Relaxed surfaces of B2S3 (Cc)

Miller indices refer to the conventional cell with roughly a = 9.6 Å, b = 5.5 Å, c = 6.0 Å, beta = 121.3°. A slab's termination, or an adsorbate's site, needn't be the most stable one. Unless it was free, the lattice is the bulk crystal's, which may come from another functional.

A (010) slab (16 B and 24 S atoms), relaxed in r2SCAN:
40
Lattice="6.0666 0 0 -1.0731 8.4313 0 0 0 24.0678" pbc="T T F"
S 2.195 2.63 5.995
S 0.555 5.234 7
S 3.483 0.026 7.052
B 1.845 4.003 7.092
B 2.162 1.225 7.224
S 0.758 1.231 8.364
S 2.543 4.291 8.839
B 0.968 5.384 8.857
S 4.298 6.961 8.852
B 2.654 8.058 8.88
B -0.366 8.16 9.526
S 1.211 7.071 9.727
S 3.903 1.276 9.79
S -0.373 4.289 9.794
B 4.087 5.33 9.857
S 0.22 0.131 11.445
B 4.574 1.09 11.506
S 3.311 5.551 11.497
S 1.74 2.819 11.638
B 0.115 3.914 11.689
S 4.773 2.819 12.429
B 3.148 3.914 12.378
S 3.254 0.131 12.623
B 1.541 1.09 12.561
S 0.277 5.551 12.571
B 1.053 5.33 14.211
S 0.869 1.276 14.278
S 2.66 4.289 14.274
S 4.244 7.071 14.341
B 2.667 8.16 14.541
S -0.49 4.291 15.229
B 4.001 5.384 15.21
S 1.265 6.961 15.216
B -0.379 8.058 15.188
S 3.791 1.231 15.703
B 5.195 1.225 16.844
S 0.45 0.026 17.016
B 4.879 4.003 16.976
S 3.589 5.234 17.068
S 5.228 2.63 18.073
